Relaxed structures: Zn0.5Cd0.5S/AlP on GaAs0.25P0.75(110)

Each layer is strained to the substrate's lattice, and an alloy is one quasirandom cell.

Bulk AlP, strained in its (110) plane (AlP), relaxed in r2SCAN+rVV10:
{"group": "Imm2", "cell": {"a": 3.852, "b": 3.881, "c": 5.489}, "sites": [["Al", "2a", 0, 0, 0.2505], ["P", "2b", 0, 0.5, 0.4995]]}

A superlattice of the two layers (32 Al, 16 Cd, 32 P, 32 S and 16 Zn atoms), relaxed in r2SCAN:
128
Lattice="7.7626 0 0 0 10.978 0 0 0 31.6122" pbc="T T T"
Zn 0.027 0.036 0.894
Cd 3.838 0.045 0.92
Zn 0.014 5.472 0.939
Zn 3.865 5.472 0.886
S 5.927 9.563 0.927
S 1.94 4.062 0.997
S 5.822 4.095 0.984
S 1.822 9.461 1.05
S 0.002 1.353 2.841
Zn 5.865 2.71 2.893
S 3.771 6.687 2.875
Zn 1.893 8.031 2.927
Cd 5.87 8.05 2.949
S 3.88 1.498 2.984
Zn 1.896 2.709 2.955
S 0.114 6.553 3.033
S 5.933 3.953 4.851
S 1.928 9.322 4.856
Cd 0.044 0.013 4.972
S 1.824 3.813 5.032
Zn 0.047 5.286 5.001
Cd 3.831 5.324 4.986
S 5.824 9.462 5.011
Cd 3.827 10.96 4.975
S 3.776 1.356 7.066
Zn 1.902 2.688 7.102
Cd 5.868 2.74 7.066
S 0.009 6.422 7.055
Cd 1.892 8.094 7.059
Cd 5.877 8.066 7.087
S 0.115 1.227 7.18
S 3.878 6.564 7.175
S 1.942 3.953 9.087
Zn 0.045 5.301 9.118
Zn 3.836 5.311 9.116
S 5.939 9.584 9.082
Zn 0.046 10.932 9.121
S 5.82 4.088 9.197
S 1.819 9.442 9.194
Cd 3.836 10.943 9.153
S 0.005 1.365 10.972
S 3.769 6.69 10.976
Zn 1.894 8.037 11.048
S 3.885 1.492 11.146
Zn 1.904 2.708 11.081
Zn 5.867 2.71 11.057
S 0.126 6.541 11.114
Cd 5.879 8.045 11.067
S 5.933 3.948 13.014
S 1.932 9.321 12.973
Zn 0.052 5.279 13.103
Cd 3.835 5.328 13.094
S 5.824 9.452 13.132
Cd 3.831 10.948 13.141
Cd 0.041 10.971 13.088
S 1.836 3.805 13.163
S 0.005 6.546 15.118
S 0.104 1.276 15.287
S 3.776 1.307 15.294
Zn 1.926 2.775 15.308
Cd 5.835 2.823 15.28
S 3.881 6.652 15.258
Cd 5.867 8.236 15.332
Cd 1.902 8.258 15.271
Al 3.862 0.094 17.242
P 1.941 4.17 17.175
Al 0.019 5.514 17.184
Al 3.859 5.523 17.238
Al 0.016 0.091 17.254
P 5.819 4.258 17.302
P 1.936 9.74 17.27
P 5.823 9.784 17.271
P 0.001 1.506 19.14
P 3.879 1.503 19.134
Al 1.94 2.863 19.136
P 0.004 6.981 19.064
P 3.875 6.986 19.104
Al 5.823 8.352 19.135
Al 5.821 2.859 19.175
Al 1.938 8.348 19.157
Al 3.882 5.614 21.045
Al 7.761 5.614 21.022
Al 3.882 0.107 21.05
Al 7.761 0.109 21.058
P 5.822 4.249 21.084
P 1.94 4.251 21.052
P 1.939 9.723 21.081
P 5.822 9.716 21.07
P 0 1.496 22.979
P 3.881 1.498 22.966
Al 1.939 2.866 22.977
Al 5.823 2.865 22.999
P 0 6.979 22.965
P 3.88 6.982 22.98
Al 1.939 8.346 23.003
Al 5.823 8.345 22.993
Al 0.001 0.117 24.905
Al 3.88 0.116 24.886
P 1.94 4.235 24.911
P 5.822 4.238 24.926
Al 0.001 5.604 24.898
Al 3.88 5.602 24.906
P 1.941 9.727 24.926
P 5.822 9.731 24.911
P 0.002 1.487 26.833
P 3.88 1.485 26.807
Al 1.942 2.855 26.84
Al 5.821 2.852 26.847
P 0.001 6.991 26.821
P 3.882 6.984 26.828
Al 5.821 8.352 26.834
Al 1.943 8.352 26.856
Al 3.881 0.109 28.73
Al 7.762 5.611 28.743
Al 0.002 0.111 28.759
P 5.828 4.247 28.765
P 1.936 4.253 28.761
Al 3.883 5.613 28.758
P 1.94 9.713 28.808
P 5.824 9.716 28.773
P 3.881 1.557 30.569
Al 1.925 2.831 30.646
Al 5.84 8.268 30.649
P 0.008 1.472 30.681
Al 5.844 2.831 30.655
P 3.883 6.95 30.7
P 7.759 6.907 30.707
Al 1.921 8.257 30.688
